Relaxed crystal structures

Al4SnO8 (C2/m), relaxed in r2SCAN:
{"group": "C2/m", "cell": {"a": 18.38, "b": 3, "c": 9.893, "beta": 93.83}, "sites": [["Sn", "4i", 0.6236, 0, 0.6718], ["Al", "4i", 0.2815, 0, 0.8027], ["Al", "4i", 0.8747, 0, 0.0408], ["Al", "4i", 0.5318, 0, 0.1682], ["Al", "4i", 0.1278, 0, 0.4116], ["O", "4i", 0.0681, 0, 0.5842], ["O", "4i", 0.1816, 0, 0.7972], ["O", "4i", 0.3245, 0, 0.9684], ["O", "4i", 0.4324, 0, 0.1468], ["O", "4i", 0.5762, 0, 0.3269], ["O", "4i", 0.6757, 0, 0.5031], ["O", "4i", 0.8029, 0, 0.726], ["O", "4i", 0.0578, 0, 0.0885]]}

Al8SnO14 (C2/m), relaxed in r2SCAN:
{"group": "C2/m", "cell": {"a": 18.268, "b": 2.96, "c": 18.823, "beta": 115.55}, "sites": [["Sn", "4i", 0.4274, 0, 0.6], ["Al", "4i", 0.8092, 0, 0.6788], ["Al", "4i", 0.287, 0, 0.8193], ["Al", "4i", 0.669, 0, 0.8916], ["Al", "4i", 0.1385, 0, 0.0277], ["Al", "4i", 0.519, 0, 0.0979], ["Al", "4i", 0.9885, 0, 0.2326], ["Al", "4i", 0.3687, 0, 0.3053], ["Al", "4i", 0.8457, 0, 0.4475], ["O", "4i", 0.9592, 0, 0.5499], ["O", "4i", 0.9067, 0, 0.673], ["O", "4i", 0.8169, 0, 0.7756], ["O", "4i", 0.7613, 0, 0.8791], ["O", "4i", 0.67, 0, 0.9854], ["O", "4i", 0.6119, 0, 0.0867], ["O", "4i", 0.5201, 0, 0.1917], ["O", "4i", 0.4619, 0, 0.2924], ["O", "4i", 0.3729, 0, 0.3983], ["O", "4i", 0.3255, 0, 0.5015], ["O", "4i", 0.2642, 0, 0.6327], ["O", "4i", 0.1172, 0, 0.8462], ["O", "4i", 0.9677, 0, 0.0522], ["O", "4i", 0.8188, 0, 0.2579]]}

Al4SnO8 (C2/m), relaxed in r2SCAN:
{"group": "C2/m", "cell": {"a": 18.389, "b": 3.002, "c": 9.764, "beta": 92.51}, "sites": [["Al", "4i", 0.6224, 0, 0.6993], ["Al", "4i", 0.2769, 0, 0.8007], ["Al", "4i", 0.8732, 0, 0.0367], ["Al", "4i", 0.526, 0, 0.1704], ["Sn", "4i", 0.1228, 0, 0.439], ["O", "4i", 0.0728, 0, 0.6253], ["O", "4i", 0.18, 0, 0.7988], ["O", "4i", 0.3239, 0, 0.9618], ["O", "4i", 0.4293, 0, 0.1382], ["O", "4i", 0.5668, 0, 0.3378], ["O", "4i", 0.6764, 0, 0.5393], ["O", "4i", 0.8035, 0, 0.7207], ["O", "4i", 0.0573, 0, 0.0983]]}

Al4SnO8 (P-1), relaxed in r2SCAN:
{"group": "P-1", "cell": {"a": 9.314, "b": 5.993, "c": 9.856, "alpha": 90.22, "beta": 93.85, "gamma": 80.98}, "sites": [["Sn", "2i", 0.2441, 0.6852, 0.685], ["Al", "2i", 0.2399, 0.1962, 0.6816], ["Al", "2i", 0.5554, 0.858, 0.8021], ["Al", "2i", 0.5577, 0.3638, 0.802], ["Al", "2i", 0.7475, 0.5676, 0.0399], ["Al", "2i", 0.7479, 0.0623, 0.0393], ["Al", "2i", 0.0571, 0.7319, 0.1703], ["Al", "2i", 0.0627, 0.2365, 0.1656], ["Sn", "2i", 0.2496, 0.9423, 0.4236], ["Al", "2i", 0.2534, 0.433, 0.4267], ["O", "2i", 0.1389, 0.9789, 0.6065], ["O", "2i", 0.1415, 0.4516, 0.5991], ["O", "2i", 0.3595, 0.9151, 0.7977], ["O", "2i", 0.3605, 0.4016, 0.7979], ["O", "2i", 0.6487, 0.8383, 0.9647], ["O", "2i", 0.647, 0.3398, 0.967], ["O", "2i", 0.8609, 0.783, 0.1484], ["O", "2i", 0.8663, 0.2824, 0.1383], ["O", "2i", 0.1451, 0.6983, 0.3324], ["O", "2i", 0.1433, 0.231, 0.3303], ["O", "2i", 0.3534, 0.6503, 0.5153], ["O", "2i", 0.3482, 0.1753, 0.5269], ["O", "2i", 0.6052, 0.5996, 0.7206], ["O", "2i", 0.6044, 0.0978, 0.7282], ["O", "2i", 0.117, 0.9681, 0.0948], ["O", "2i", 0.1162, 0.4719, 0.0895]]}

Al8SnO14 (C2/m), relaxed in r2SCAN:
{"group": "C2/m", "cell": {"a": 28.695, "b": 2.961, "c": 11.417, "beta": 107.48}, "sites": [["Sn", "4i", 0.5722, 0, 0.1711], ["Al", "4i", 0.9935, 0, 0.2589], ["Al", "4i", 0.577, 0, 0.6689], ["Al", "4i", 0.11, 0, 0.4615], ["Al", "4i", 0.1111, 0, 0.9473], ["Al", "4i", 0.1852, 0, 0.2617], ["Al", "4i", 0.1828, 0, 0.7601], ["Al", "4i", 0.7119, 0, 0.5403], ["Al", "4i", 0.7129, 0, 0.0404], ["O", "4i", 0.5019, 0, 0.1511], ["O", "4i", 0.4885, 0, 0.3518], ["O", "4i", 0.072, 0, 0.3035], ["O", "4i", 0.076, 0, 0.7943], ["O", "4i", 0.0783, 0, 0.0573], ["O", "4i", 0.0816, 0, 0.5741], ["O", "4i", 0.6444, 0, 0.474], ["O", "4i", 0.6454, 0, 0.9797], ["O", "4i", 0.6493, 0, 0.2386], ["O", "4i", 0.6485, 0, 0.7397], ["O", "4i", 0.2122, 0, 0.643], ["O", "4i", 0.2136, 0, 0.145], ["O", "4i", 0.2185, 0, 0.4225], ["O", "4i", 0.2179, 0, 0.923]]}

Al8SnO14 (C2/m), relaxed in r2SCAN:
{"group": "C2/m", "cell": {"a": 27.812, "b": 2.961, "c": 17.023, "beta": 96.11}, "sites": [["Sn", "2a", 0, 0, 0], ["Sn", "4i", 0.573, 0, 0.4319], ["Al", "4i", 0.9924, 0, 0.3218], ["Al", "4i", 0.5814, 0, 0.1023], ["Al", "4i", 0.5784, 0, 0.7732], ["Al", "4i", 0.1129, 0, 0.9345], ["Al", "4i", 0.111, 0, 0.264], ["Al", "4i", 0.1115, 0, 0.6087], ["Al", "4i", 0.184, 0, 0.1135], ["Al", "4i", 0.1851, 0, 0.4483], ["Al", "4i", 0.183, 0, 0.7816], ["Al", "4i", 0.7132, 0, 0.947], ["Al", "4i", 0.7123, 0, 0.28], ["Al", "4i", 0.7128, 0, 0.6155], ["O", "4i", 0.5137, 0, 0.0795], ["O", "4i", 0.5032, 0, 0.3989], ["O", "4i", 0.4867, 0, 0.2558], ["O", "4i", 0.0773, 0, 0.0157], ["O", "4i", 0.0729, 0, 0.3433], ["O", "4i", 0.0764, 0, 0.6872], ["O", "4i", 0.0833, 0, 0.1683], ["O", "4i", 0.0788, 0, 0.5127], ["O", "4i", 0.0828, 0, 0.84], ["O", "4i", 0.647, 0, 0.9444], ["O", "4i", 0.645, 0, 0.2786], ["O", "4i", 0.6457, 0, 0.6101], ["O", "4i", 0.6496, 0, 0.1044], ["O", "4i", 0.6494, 0, 0.4395], ["O", "4i", 0.6488, 0, 0.7716], ["O", "4i", 0.2137, 0, 0.878], ["O", "4i", 0.2119, 0, 0.2121], ["O", "4i", 0.2135, 0, 0.5457], ["O", "4i", 0.2187, 0, 0.0299], ["O", "4i", 0.2183, 0, 0.3634], ["O", "4i", 0.2185, 0, 0.697]]}

Al6SnO11 (C2/m), relaxed in r2SCAN:
{"group": "C2/m", "cell": {"a": 28.809, "b": 2.976, "c": 18.29, "beta": 111.77}, "sites": [["Sn", "4i", 0.5623, 0, 0.1526], ["Sn", "4i", 0.5227, 0, 0.3878], ["Al", "4i", 0.1128, 0, 0.3359], ["Al", "4i", 0.7013, 0, 0.4752], ["Al", "4i", 0.8318, 0, 0.7929], ["Al", "4i", 0.2466, 0, 0.6524], ["Al", "4i", 0.3774, 0, 0.9731], ["Al", "4i", 0.966, 0, 0.1118], ["Al", "4i", 0.9277, 0, 0.3418], ["Al", "4i", 0.3876, 0, 0.1666], ["Al", "4i", 0.799, 0, 0.0273], ["Al", "4i", 0.6682, 0, 0.7099], ["Al", "4i", 0.2541, 0, 0.8499], ["Al", "4i", 0.123, 0, 0.5335], ["O", "4i", 0.0302, 0, 0.0813], ["O", "4i", 0.1084, 0, 0.2346], ["O", "4i", 0.1732, 0, 0.4096], ["O", "4i", 0.3065, 0, 0.7274], ["O", "4i", 0.2392, 0, 0.5496], ["O", "4i", 0.3698, 0, 0.8688], ["O", "4i", 0.4365, 0, 0.044], ["O", "4i", 0.501, 0, 0.1774], ["O", "4i", 0.5827, 0, 0.3441], ["O", "4i", 0.7181, 0, 0.6658], ["O", "4i", 0.8475, 0, 0.983], ["O", "4i", 0.4559, 0, 0.406], ["O", "4i", 0.3911, 0, 0.2671], ["O", "4i", 0.3264, 0, 0.0919], ["O", "4i", 0.1954, 0, 0.7736], ["O", "4i", 0.2609, 0, 0.951], ["O", "4i", 0.1316, 0, 0.6348], ["O", "4i", 0.062, 0, 0.462], ["O", "4i", 0.986, 0, 0.316], ["O", "4i", 0.9154, 0, 0.1541], ["O", "4i", 0.7825, 0, 0.8342], ["O", "4i", 0.6504, 0, 0.5159]]}
